Relaxed point defects in Ga2SiTe (I-42d)

Each is one defect in a periodic cell, named by the atoms that it adds and removes. Nearby atoms may have rearranged, and its site needn't be the most stable one. Unless it was free, the lattice is the bulk crystal's, which may come from another functional.

One interstitial Ga atom (Ga33Si16Te16), relaxed in r2SCAN+rVV10 with the lattice free:
65
Lattice="11.7799 0.0056 0 0 0 11.8377 -11.7855 -11.863 11.8377" pbc="T T T"
Si 5.898 -2.952 2.963
Ga -1.563 -4.204 4.302
Ga 1.579 -1.705 4.302
Ga 4.424 -4.15 4.428
Ga 7.372 -1.753 4.428
Te 5.9 -5.906 5.915
Si -2.941 -2.961 5.903
Si 2.957 -2.948 5.903
Te 5.895 0.003 5.915
Ga 0.008 -2.954 6.032
Ga 1.851 -4.503 7.429
Ga -4.107 -4.44 7.398
Ga 4.122 -1.469 7.398
Ga 9.944 -1.4 7.429
Te -5.885 -8.886 8.879
Te 0.005 -8.883 8.882
Si 2.99 -5.964 8.913
Si -2.939 -5.928 8.867
Te 5.898 -2.951 8.866
Te 0.008 -2.954 8.989
Ga -4.413 -7.105 10.348
Ga 1.466 -7.111 10.36
Ga -1.498 -4.768 10.384
Ga 4.44 -4.725 10.359
Ga 7.355 -1.178 10.359
Ga 1.514 -1.14 10.384
Si -5.885 -11.844 11.831
Si 0.006 -11.841 11.838
Te -2.936 -8.887 11.824
Te 2.946 -8.879 11.824
Si -5.885 -5.928 11.831
Si 0.004 -5.925 11.838
Te 8.826 -2.955 11.836
Te 2.97 -2.948 11.836
Ga -4.704 -10.367 13.309
Ga 1.171 -10.343 13.292
Ga -7.066 -7.405 13.309
Ga -1.161 -7.423 13.292
Ga 1.195 -4.44 13.297
Ga 7.046 -4.43 13.303
Ga -1.179 -1.469 13.297
Ga 4.749 -1.473 13.303
Te -8.776 -11.782 14.734
Te -2.993 -5.99 14.734
Te -2.939 -11.845 14.791
Si -5.885 -8.886 14.784
Si 0.005 -8.883 14.783
Te 2.949 -5.921 14.791
Si 0.008 -2.954 14.767
Ga -1.496 -10.025 16.25
Ga 1.506 -7.741 16.25
Ga -7.328 -10.056 16.287
Ga -4.442 -7.715 16.287
Te 0.011 -11.757 17.729
Te -0.001 -6.009 17.729
Si -8.806 -8.885 17.756
Si -2.964 -8.886 17.756
Ga -4.141 -10.36 19.23
Ga -9.992 -10.341 19.242
Ga -1.778 -7.43 19.242
Ga 4.151 -7.406 19.23
Si -8.831 -11.843 20.705
Si -2.98 -11.802 20.75
Ga -7.357 -10.667 22.185
Ga -1.456 -10.655 22.198
